Relaxed structures: Pnma MoO3(100) on P63mc InN(10-10)

3 cells of MoO3(100) on 2 of InN(10-10), with [010] along [1-210]; the film is strained by −2.2% and −4.0% in the plane and +4.6% along its normal. The learned potential PET-MAD placed the film on the substrate, for up to three pairs of terminations. DFT then relaxed up to 6 Å on each side of the interface, with the rest of the substrate held and the rest of the film rigid, and the same atoms of each slab alone.

The strained slab of Pnma MoO3(100) alone (18 Mo and 54 O atoms), relaxed in r2SCAN+rVV10:
72
Lattice="3.5404 0 0 0 11.4461 0 0 0 34.56" pbc="T T F"
O 2.095 0.12 6.921
O 2.092 3.938 6.921
O 2.099 7.753 6.92
Mo 2.095 0.241 8.582
Mo 2.091 4.056 8.582
Mo 2.1 7.872 8.582
O 2.1 9.608 8.85
O 2.096 1.978 8.852
O 2.092 5.793 8.851
O 0.321 3.769 9.207
O 0.33 7.585 9.207
O 0.325 11.401 9.207
O 2.1 0.04 11.098
O 2.101 3.855 11.098
O 2.098 7.67 11.098
O 0.33 1.829 11.444
O 0.328 5.645 11.444
O 0.33 9.46 11.445
Mo 0.331 3.562 11.718
Mo 0.328 7.377 11.718
Mo 0.33 11.193 11.718
O 0.33 3.684 13.383
O 0.33 7.5 13.383
O 0.33 11.315 13.383
O 2.101 1.777 14.06
O 2.101 5.592 14.06
O 2.101 9.408 14.06
Mo 2.102 1.666 15.73
Mo 2.102 5.481 15.73
Mo 2.102 9.297 15.73
O 2.106 3.757 16.003
O 2.106 7.572 16.003
O 2.106 11.388 16.003
O 0.331 1.957 16.349
O 0.331 5.772 16.349
O 0.331 9.587 16.349
O 2.114 1.887 18.211
O 2.114 5.702 18.211
O 2.114 9.518 18.211
O 0.34 0.087 18.559
O 0.34 3.902 18.559
O 0.34 7.718 18.559
Mo 0.344 2.179 18.828
Mo 0.344 5.994 18.828
Mo 0.344 9.809 18.828
O 0.342 2.055 20.495
O 0.342 5.87 20.495
O 0.342 9.686 20.495
O 2.115 0.149 21.178
O 2.115 3.964 21.178
O 2.115 7.779 21.178
Mo 2.112 0.258 22.845
Mo 2.112 4.073 22.845
Mo 2.112 7.888 22.845
O 2.11 1.986 23.124
O 2.11 5.802 23.124
O 2.11 9.617 23.124
O 0.34 3.79 23.471
O 0.34 7.606 23.471
O 0.34 11.421 23.471
O 2.11 0.039 25.44
O 2.11 3.854 25.44
O 2.11 7.669 25.44
O 0.342 1.842 25.79
O 0.342 5.658 25.79
O 0.342 9.473 25.79
Mo 0.338 3.579 26.065
Mo 0.338 7.395 26.065
Mo 0.338 11.21 26.065
O 0.339 3.697 27.726
O 0.339 7.512 27.726
O 0.339 11.327 27.726
